Relaxed structures from a DFT study of BH2 adsorbed on Rh(111) precovered with 1.3 acac per nm²

They can include metastable forms and reference structures, such as a clean host or a free molecule. Learned potentials proposed many of the starting structures, and made any amorphous part.

A slab (BC10H16O4Rh100), relaxed in rev-vdW-DF2 with the first 50 atoms held:
131
Lattice="13.4753 0 0 -6.7377 11.67 0 0 0 25" pbc="T T F"
Rh 0 1.556 6
Rh 2.695 1.556 6
Rh 5.39 1.556 6
Rh 8.085 1.556 6
Rh 10.78 1.556 6
Rh -1.347 3.89 6
Rh 1.348 3.89 6
Rh 4.043 3.89 6
Rh 6.738 3.89 6
Rh 9.433 3.89 6
Rh -2.695 6.224 6
Rh 0 6.224 6
Rh 2.695 6.224 6
Rh 5.39 6.224 6
Rh 8.085 6.224 6
Rh -4.043 8.558 6
Rh -1.347 8.558 6
Rh 1.348 8.558 6
Rh 4.043 8.558 6
Rh 6.738 8.558 6
Rh -5.39 10.892 6
Rh -2.695 10.892 6
Rh 0 10.892 6
Rh 2.695 10.892 6
Rh 5.39 10.892 6
Rh 1.348 0.778 8.2
Rh 4.043 0.778 8.2
Rh 6.738 0.778 8.2
Rh 9.433 0.778 8.2
Rh 12.128 0.778 8.2
Rh 0 3.112 8.2
Rh 2.695 3.112 8.2
Rh 5.39 3.112 8.2
Rh 8.085 3.112 8.2
Rh 10.78 3.112 8.2
Rh -1.347 5.446 8.2
Rh 1.348 5.446 8.2
Rh 4.043 5.446 8.2
Rh 6.738 5.446 8.2
Rh 9.433 5.446 8.2
Rh -2.695 7.78 8.2
Rh 0 7.78 8.2
Rh 2.695 7.78 8.2
Rh 5.39 7.78 8.2
Rh 8.085 7.78 8.2
Rh -4.043 10.114 8.2
Rh -1.347 10.114 8.2
Rh 1.348 10.114 8.2
Rh 4.043 10.114 8.2
Rh 6.738 10.114 8.2
Rh 4.047 2.339 10.348
Rh 1.351 6.999 10.348
Rh -4.041 11.667 10.348
Rh 0.015 0.003 10.415
Rh 8.071 -0.001 10.353
Rh 10.792 0.002 10.358
Rh -1.342 2.339 10.372
Rh 1.332 2.325 10.368
Rh 6.736 2.326 10.352
Rh 9.427 2.347 10.353
Rh -2.68 4.65 10.389
Rh 0.002 4.661 10.357
Rh 2.697 4.664 10.355
Rh 5.402 4.668 10.372
Rh 8.086 4.681 10.403
Rh -1.334 6.984 10.385
Rh 4.023 6.987 10.402
Rh 6.739 7.004 10.377
Rh 9.424 6.984 10.374
Rh -5.388 9.331 10.357
Rh -2.698 9.328 10.352
Rh -0.002 9.338 10.355
Rh 2.704 9.341 10.353
Rh 5.415 9.321 10.387
Rh -1.368 11.655 10.395
Rh 10.752 1.549 12.518
Rh 2.721 1.604 12.509
Rh 1.366 3.886 12.536
Rh 4.045 3.904 12.514
Rh 9.458 3.894 12.524
Rh -2.675 6.238 12.517
Rh 5.351 6.228 12.523
Rh -4.018 8.549 12.544
Rh -1.335 8.576 12.513
Rh 1.363 8.617 12.516
Rh 4.035 8.585 12.53
Rh -0.008 10.887 12.527
Rh 2.691 10.909 12.526
Rh 5.377 10.888 12.522
Rh -5.375 10.958 12.545
Rh 8.116 1.537 12.588
Rh 0 1.569 12.59
Rh 5.362 1.551 12.595
Rh 6.74 3.912 12.611
Rh 2.672 6.247 12.612
Rh 8.099 6.228 12.605
Rh 0.005 6.307 12.554
Rh -2.704 10.908 12.612
Rh -1.336 3.903 12.717
Rh 6.748 8.57 12.711
B 6.75 2.329 13.986
H 6.74 3.792 14.246
O 1.225 5.914 14.256
O -4.165 10.591 14.257
C 1.018 4.557 14.489
C -4.372 9.239 14.495
O -0.238 1.856 14.606
O 7.873 6.545 14.62
C -0.439 4.26 14.656
C 7.646 8.942 14.652
C -0.965 2.934 14.829
C 7.132 7.614 14.835
H 6.758 1.96 15.137
H -1.015 5.073 15.117
H 7.066 9.758 15.104
H 10.671 1.875 15.216
H 3.024 4.205 15.213
H 5.303 6.537 15.227
H -2.37 8.9 15.234
H 1.868 2.875 15.546
C 1.986 3.966 15.491
C -3.408 8.653 15.504
C 11.249 2.719 15.627
C 5.873 7.389 15.635
H -3.525 7.563 15.561
H 10.614 3.615 15.651
H 5.23 8.278 15.657
H 1.784 4.4 16.488
H -3.62 9.09 16.498
H 11.535 2.451 16.66
H 6.164 7.126 16.668

A slab (BC10H16O4Rh100), relaxed in rev-vdW-DF2 with the first 50 atoms held:
131
Lattice="13.4753 0 0 -6.7377 11.67 0 0 0 25" pbc="T T F"
Rh 0 1.556 6
Rh 2.695 1.556 6
Rh 5.39 1.556 6
Rh 8.085 1.556 6
Rh 10.78 1.556 6
Rh -1.347 3.89 6
Rh 1.348 3.89 6
Rh 4.043 3.89 6
Rh 6.738 3.89 6
Rh 9.433 3.89 6
Rh -2.695 6.224 6
Rh 0 6.224 6
Rh 2.695 6.224 6
Rh 5.39 6.224 6
Rh 8.085 6.224 6
Rh -4.043 8.558 6
Rh -1.347 8.558 6
Rh 1.348 8.558 6
Rh 4.043 8.558 6
Rh 6.738 8.558 6
Rh -5.39 10.892 6
Rh -2.695 10.892 6
Rh 0 10.892 6
Rh 2.695 10.892 6
Rh 5.39 10.892 6
Rh 1.348 0.778 8.2
Rh 4.043 0.778 8.2
Rh 6.738 0.778 8.2
Rh 9.433 0.778 8.2
Rh 12.128 0.778 8.2
Rh 0 3.112 8.2
Rh 2.695 3.112 8.2
Rh 5.39 3.112 8.2
Rh 8.085 3.112 8.2
Rh 10.78 3.112 8.2
Rh -1.347 5.446 8.2
Rh 1.348 5.446 8.2
Rh 4.043 5.446 8.2
Rh 6.738 5.446 8.2
Rh 9.433 5.446 8.2
Rh -2.695 7.78 8.2
Rh 0 7.78 8.2
Rh 2.695 7.78 8.2
Rh 5.39 7.78 8.2
Rh 8.085 7.78 8.2
Rh -4.043 10.114 8.2
Rh -1.347 10.114 8.2
Rh 1.348 10.114 8.2
Rh 4.043 10.114 8.2
Rh 6.738 10.114 8.2
Rh 8.072 0.013 10.332
Rh 4.043 2.339 10.349
Rh -1.352 6.997 10.344
Rh 4.042 6.993 10.336
Rh 10.778 0.006 10.399
Rh 1.337 2.328 10.354
Rh 6.741 2.34 10.354
Rh 9.437 2.337 10.372
Rh 12.109 2.314 10.367
Rh -0.003 4.663 10.351
Rh 2.695 4.675 10.355
Rh 5.402 4.678 10.359
Rh 8.108 4.668 10.419
Rh 10.783 4.66 10.355
Rh 1.322 6.991 10.399
Rh 6.749 7.005 10.38
Rh 9.43 6.976 10.392
Rh -2.699 9.331 10.352
Rh 0.001 9.342 10.352
Rh 2.705 9.338 10.366
Rh 5.403 9.312 10.408
Rh 8.082 9.329 10.36
Rh 6.743 11.648 10.405
Rh -4.048 11.665 10.352
Rh -1.376 11.659 10.401
Rh 8.063 1.541 12.508
Rh 0.019 1.585 12.514
Rh 2.711 1.619 12.515
Rh 5.392 1.58 12.526
Rh -1.311 3.88 12.541
Rh 1.377 3.905 12.514
Rh 4.053 3.909 12.529
Rh 6.718 3.883 12.529
Rh 2.693 6.247 12.528
Rh 5.356 6.231 12.517
Rh -2.664 6.296 12.528
Rh -4.02 8.57 12.526
Rh -1.314 8.608 12.504
Rh 1.338 8.565 12.536
Rh 0.014 10.9 12.525
Rh 10.782 1.582 12.6
Rh -0.008 6.237 12.609
Rh 8.097 6.227 12.575
Rh 4.033 8.562 12.606
Rh -2.706 10.92 12.607
Rh 2.672 10.88 12.595
Rh 5.409 10.903 12.619
Rh -5.373 10.973 12.556
Rh 9.448 3.884 12.692
Rh 6.771 8.549 12.739
B 4.022 10.126 14.028
O -1.46 5.924 14.256
O -4.153 10.583 14.26
H 5.205 10.921 14.261
C -1.678 4.571 14.489
C -4.33 9.223 14.493
O 10.535 1.88 14.61
C 10.338 4.283 14.632
O 7.948 6.493 14.607
C 7.697 8.891 14.675
C 9.807 2.962 14.815
C 7.201 7.557 14.851
H 9.743 5.105 15.052
H 7.109 9.69 15.144
H 7.964 1.911 15.208
H 0.317 4.216 15.238
H -2.305 8.913 15.183
H 3.698 9.954 15.18
H 5.391 6.456 15.251
C -0.724 3.975 15.501
H -3.427 7.566 15.547
C -3.335 8.657 15.48
C 8.539 2.764 15.606
H -0.846 2.885 15.553
H 7.911 3.666 15.605
C 5.964 7.3 15.67
H 5.314 8.181 15.736
H -0.939 4.408 16.495
H -3.527 9.099 16.476
H 8.815 2.518 16.647
H 6.285 7.009 16.686

A slab (BC10H16O4Rh100), relaxed in rev-vdW-DF2 with the first 50 atoms held:
131
Lattice="13.4753 0 0 -6.7377 11.67 0 0 0 25" pbc="T T F"
Rh 0 1.556 6
Rh 2.695 1.556 6
Rh 5.39 1.556 6
Rh 8.085 1.556 6
Rh 10.78 1.556 6
Rh -1.347 3.89 6
Rh 1.348 3.89 6
Rh 4.043 3.89 6
Rh 6.738 3.89 6
Rh 9.433 3.89 6
Rh -2.695 6.224 6
Rh 0 6.224 6
Rh 2.695 6.224 6
Rh 5.39 6.224 6
Rh 8.085 6.224 6
Rh -4.043 8.558 6
Rh -1.347 8.558 6
Rh 1.348 8.558 6
Rh 4.043 8.558 6
Rh 6.738 8.558 6
Rh -5.39 10.892 6
Rh -2.695 10.892 6
Rh 0 10.892 6
Rh 2.695 10.892 6
Rh 5.39 10.892 6
Rh 1.348 0.778 8.2
Rh 4.043 0.778 8.2
Rh 6.738 0.778 8.2
Rh 9.433 0.778 8.2
Rh 12.128 0.778 8.2
Rh 0 3.112 8.2
Rh 2.695 3.112 8.2
Rh 5.39 3.112 8.2
Rh 8.085 3.112 8.2
Rh 10.78 3.112 8.2
Rh -1.347 5.446 8.2
Rh 1.348 5.446 8.2
Rh 4.043 5.446 8.2
Rh 6.738 5.446 8.2
Rh 9.433 5.446 8.2
Rh -2.695 7.78 8.2
Rh 0 7.78 8.2
Rh 2.695 7.78 8.2
Rh 5.39 7.78 8.2
Rh 8.085 7.78 8.2
Rh -4.043 10.114 8.2
Rh -1.347 10.114 8.2
Rh 1.348 10.114 8.2
Rh 4.043 10.114 8.2
Rh 6.738 10.114 8.2
Rh 1.342 2.334 10.348
Rh 4.045 2.339 10.347
Rh -1.352 6.997 10.347
Rh 2.704 9.334 10.346
Rh -4.043 11.666 10.346
Rh 10.793 0.005 10.395
Rh 6.743 2.338 10.35
Rh 9.436 2.338 10.371
Rh 12.11 2.321 10.364
Rh -0.005 4.665 10.351
Rh 2.692 4.678 10.352
Rh 5.4 4.68 10.356
Rh 8.107 4.669 10.42
Rh 10.78 4.661 10.356
Rh 1.324 6.992 10.406
Rh 4.033 7.011 10.36
Rh 6.746 7.006 10.379
Rh 9.427 6.976 10.394
Rh -2.699 9.329 10.353
Rh 0.015 9.332 10.377
Rh 5.402 9.329 10.395
Rh 8.085 9.325 10.357
Rh -6.726 11.65 10.387
Rh -1.372 11.654 10.395
Rh 1.36 11.663 10.379
Rh 0.013 1.586 12.513
Rh 2.705 1.614 12.509
Rh 5.382 1.583 12.522
Rh 8.041 1.57 12.516
Rh -1.321 3.879 12.541
Rh 1.365 3.891 12.513
Rh 4.049 3.9 12.524
Rh 6.713 3.887 12.526
Rh 2.688 6.195 12.524
Rh 5.358 6.214 12.523
Rh -2.676 6.293 12.533
Rh -4.032 8.57 12.532
Rh -1.345 8.606 12.508
Rh -0.038 10.921 12.528
Rh 5.426 10.903 12.521
Rh 10.798 1.566 12.602
Rh -0.023 6.221 12.612
Rh 8.094 6.226 12.581
Rh 1.296 8.538 12.607
Rh 4.081 8.533 12.607
Rh -2.721 10.924 12.604
Rh -5.385 10.976 12.556
Rh 2.689 10.962 12.593
Rh 9.448 3.886 12.694
Rh 6.749 8.564 12.724
B 2.695 9.356 13.871
O -1.467 5.922 14.262
O -4.182 10.595 14.256
H 1.715 8.641 14.379
H 2.828 10.54 14.394
C -1.681 4.567 14.491
C -4.368 9.236 14.491
O 10.536 1.872 14.611
C 10.335 4.276 14.635
O 7.904 6.515 14.611
C 7.656 8.913 14.666
C 9.807 2.954 14.816
C 7.157 7.58 14.843
H 9.739 5.096 15.06
H 7.067 9.716 15.13
H 7.963 1.902 15.21
H 0.315 4.213 15.238
H 5.345 6.482 15.245
H -2.35 8.918 15.198
C -0.726 3.972 15.502
C -3.383 8.671 15.491
C 8.539 2.754 15.608
H -0.846 2.882 15.555
H 7.911 3.656 15.608
H -3.481 7.581 15.564
C 5.912 7.334 15.655
H 5.26 8.216 15.693
H -0.942 4.405 16.497
H -3.578 9.121 16.482
H 8.816 2.507 16.649
H 6.221 7.064 16.681

A slab (BC10H16O4Rh100), relaxed in rev-vdW-DF2 with the first 50 atoms held:
131
Lattice="13.4753 0 0 -6.7377 11.67 0 0 0 25" pbc="T T F"
Rh 0 1.556 6
Rh 2.695 1.556 6
Rh 5.39 1.556 6
Rh 8.085 1.556 6
Rh 10.78 1.556 6
Rh -1.347 3.89 6
Rh 1.348 3.89 6
Rh 4.043 3.89 6
Rh 6.738 3.89 6
Rh 9.433 3.89 6
Rh -2.695 6.224 6
Rh 0 6.224 6
Rh 2.695 6.224 6
Rh 5.39 6.224 6
Rh 8.085 6.224 6
Rh -4.043 8.558 6
Rh -1.347 8.558 6
Rh 1.348 8.558 6
Rh 4.043 8.558 6
Rh 6.738 8.558 6
Rh -5.39 10.892 6
Rh -2.695 10.892 6
Rh 0 10.892 6
Rh 2.695 10.892 6
Rh 5.39 10.892 6
Rh 1.348 0.778 8.2
Rh 4.043 0.778 8.2
Rh 6.738 0.778 8.2
Rh 9.433 0.778 8.2
Rh 12.128 0.778 8.2
Rh 0 3.112 8.2
Rh 2.695 3.112 8.2
Rh 5.39 3.112 8.2
Rh 8.085 3.112 8.2
Rh 10.78 3.112 8.2
Rh -1.347 5.446 8.2
Rh 1.348 5.446 8.2
Rh 4.043 5.446 8.2
Rh 6.738 5.446 8.2
Rh 9.433 5.446 8.2
Rh -2.695 7.78 8.2
Rh 0 7.78 8.2
Rh 2.695 7.78 8.2
Rh 5.39 7.78 8.2
Rh 8.085 7.78 8.2
Rh -4.043 10.114 8.2
Rh -1.347 10.114 8.2
Rh 1.348 10.114 8.2
Rh 4.043 10.114 8.2
Rh 6.738 10.114 8.2
Rh 4.038 2.331 10.344
Rh -1.351 7.004 10.347
Rh 2.699 0.001 10.352
Rh 8.079 0.003 10.371
Rh 10.785 0.007 10.391
Rh 1.344 2.332 10.352
Rh 6.743 2.332 10.352
Rh 9.433 2.337 10.369
Rh 12.11 2.318 10.366
Rh -0.004 4.663 10.351
Rh 2.694 4.672 10.354
Rh 5.402 4.671 10.356
Rh 8.109 4.667 10.42
Rh 10.781 4.661 10.357
Rh 1.317 6.995 10.402
Rh 4.042 7.003 10.354
Rh 6.753 7.001 10.376
Rh 9.431 6.979 10.399
Rh -5.384 9.327 10.358
Rh -2.695 9.337 10.358
Rh 2.698 9.339 10.355
Rh 5.415 9.32 10.389
Rh -0.008 9.35 10.368
Rh -6.719 11.652 10.39
Rh -1.374 11.667 10.392
Rh 0.012 1.576 12.514
Rh 2.694 1.615 12.509
Rh 8.083 1.566 12.511
Rh -1.312 3.874 12.542
Rh 1.372 3.898 12.514
Rh 4.054 3.898 12.529
Rh 6.72 3.886 12.531
Rh 2.689 6.225 12.527
Rh 5.356 6.216 12.514
Rh -2.668 6.291 12.535
Rh -4.029 8.569 12.549
Rh -1.323 8.575 12.504
Rh 1.366 8.565 12.53
Rh 4.035 8.557 12.525
Rh 2.703 10.878 12.526
Rh 5.401 10.885 12.522
Rh 10.795 1.545 12.603
Rh 5.391 1.614 12.59
Rh -0.008 6.229 12.611
Rh 8.091 6.223 12.581
Rh 0.024 10.888 12.625
Rh -5.387 10.966 12.56
Rh 9.454 3.882 12.69
Rh 6.737 8.557 12.715
Rh -2.728 10.901 12.686
B 5.453 0.069 14.011
O -1.463 5.912 14.262
O -4.242 10.582 14.292
H -0.001 10.94 14.251
C -1.68 4.558 14.492
C -4.413 9.22 14.51
O 10.512 1.861 14.608
C 10.335 4.27 14.633
O 7.878 6.496 14.611
C 7.611 8.889 14.668
C 9.796 2.951 14.815
C 7.119 7.553 14.834
H 9.742 5.091 15.059
H 7.016 9.688 15.13
H 5.199 0.276 15.173
H 7.943 1.92 15.223
H 0.313 4.196 15.243
H 5.307 6.44 15.199
H -2.4 8.9 15.235
C -0.729 3.959 15.504
C -3.435 8.656 15.518
C 8.53 2.768 15.612
H -0.854 2.87 15.557
H 7.912 3.677 15.61
C 5.858 7.298 15.619
H -3.536 7.566 15.592
H 5.199 8.176 15.645
H -0.944 4.393 16.499
H -3.638 9.108 16.506
H 8.809 2.525 16.653
H 6.144 7.032 16.652
